Relaxed structures: In0.3125Ga0.6875As/In0.25Al0.375Ga0.375As on In0.25Al0.75As(001)

Each layer is strained to the substrate's lattice, and an alloy is one quasirandom cell.

Bulk In0.25Al0.375Ga0.375As, strained in its (001) plane (6 Al, 16 As, 6 Ga and 4 In atoms), relaxed in r2SCAN+rVV10:
32
Lattice="8.1614 0 0 0 8.1614 0 0 0 11.5125" pbc="T T T"
Al 4.097 4.094 0.691
Al 8.145 4.096 0.689
Al 4.098 8.145 0.705
In 8.141 8.149 0.698
As 2.039 4.173 2.019
As 6.121 4.081 2.107
As 6.022 0.004 2.249
As 2.134 8.064 2.159
In 2.053 2.088 3.575
Al 6.107 2.093 3.577
Ga 2.055 6.064 3.569
Al 6.108 6.073 3.568
As 8.065 2.135 5.039
As 0.001 6.027 4.951
As 4.082 6.013 4.972
As 4.177 2.143 5.061
Ga 4.093 4.1 6.498
Ga 8.148 4.102 6.495
In 4.094 8.137 6.499
In 8.149 8.139 6.497
As 2.053 4.084 7.896
As 6.108 4.094 7.916
As 2.041 0 8.083
As 6.122 8.156 8.108
Ga 2.058 2.088 9.38
Al 6.104 2.088 9.382
Ga 2.06 6.076 9.377
Ga 6.105 6.076 9.374
As 8.16 2.149 10.734
As 8.151 6.016 10.713
As 4.082 2.051 10.821
As 4.096 6.108 10.799

A superlattice of the two layers (11 Al, 48 As, 22 Ga and 15 In atoms), relaxed in r2SCAN:
96
Lattice="8.1614 0 0 0 8.1614 0 0 0 34.6964" pbc="T T T"
In 0.017 4.125 0.742
In 0.022 8.115 0.736
Ga 4.069 4.128 0.795
In 4.066 8.124 0.751
As 6.043 4.196 2.224
As 2.12 4.086 2.307
As 6.129 8.052 2.298
As 2.04 0.006 2.382
Ga 2.057 2.058 3.746
In 6.115 2.06 3.711
Ga 2.055 6.112 3.733
Ga 6.111 6.108 3.722
As 4.098 6.121 5.122
As 8.148 6.108 5.105
As 4.002 2.042 5.224
As 0.087 2.052 5.206
Ga -0.001 4.112 6.541
Ga 4.084 4.113 6.542
Ga -0.001 8.13 6.542
Ga 4.083 8.131 6.543
As 6.121 4.082 7.941
As 2.042 4.181 7.883
As 2.051 8.062 7.902
As 6.109 0.002 7.961
Ga 2.055 6.108 9.349
In 2.056 2.053 9.367
Ga 6.104 2.057 9.364
Ga 6.109 6.109 9.353
As 0.015 6.119 10.692
As 8.064 2.037 10.805
As 4.068 6.044 10.761
As 4.176 2.13 10.875
In 0.011 4.115 12.345
Ga 4.082 4.122 12.295
In 0.012 8.121 12.345
In 4.079 8.131 12.33
As 2.164 4.079 13.844
As 6.007 4.187 13.781
As 6.119 8.058 13.905
As 2.053 0.006 13.965
Ga 2.091 2.072 15.309
In 6.079 2.075 15.304
Ga 2.087 6.092 15.29
Ga 6.078 6.086 15.292
As 8.152 6.007 16.602
As 0.099 2.143 16.722
As 4.094 6.124 16.746
As 3.987 2.026 16.866
Al 0.001 4.115 18.135
In 8.156 8.117 18.144
Al 4.08 4.111 18.157
Al 4.08 8.12 18.206
As 6.127 4.082 19.54
As 2.034 4.198 19.491
As 2.12 8.041 19.644
As 6.036 8.159 19.696
In 2.047 2.09 21.015
Al 6.11 2.093 21.013
Al 6.111 6.067 21.012
Ga 2.049 6.061 21.056
As 4.091 6.01 22.424
As 8.15 6.022 22.409
As 4.178 2.143 22.493
As 8.061 2.135 22.477
Ga 4.094 4.094 23.939
Ga 8.142 4.094 23.935
In 4.096 8.14 23.936
In 8.144 8.142 23.935
As 2.047 4.081 25.326
As 6.109 4.088 25.351
As 2.038 0 25.515
As 6.121 8.156 25.545
Ga 2.051 2.089 26.808
Al 6.107 2.087 26.808
Ga 2.052 6.073 26.806
Ga 6.108 6.071 26.802
As 4.084 2.061 28.227
As 8.154 2.15 28.164
As 8.147 6.016 28.151
As 4.095 6.099 28.212
Al 4.099 4.091 29.62
Al 8.138 4.092 29.635
Al 4.098 8.151 29.593
In 8.129 8.154 29.644
As 2.045 4.16 30.944
As 2.158 8.08 31.05
As 6.111 4.078 31.053
As 5.984 0.009 31.16
Ga 2.083 6.082 32.443
In 2.082 2.076 32.502
Al 6.075 2.078 32.51
Al 6.083 6.091 32.487
As 0.023 6.118 33.766
As 8.063 2.041 33.904
As 4.059 6.009 33.911
As 4.174 2.16 34.048
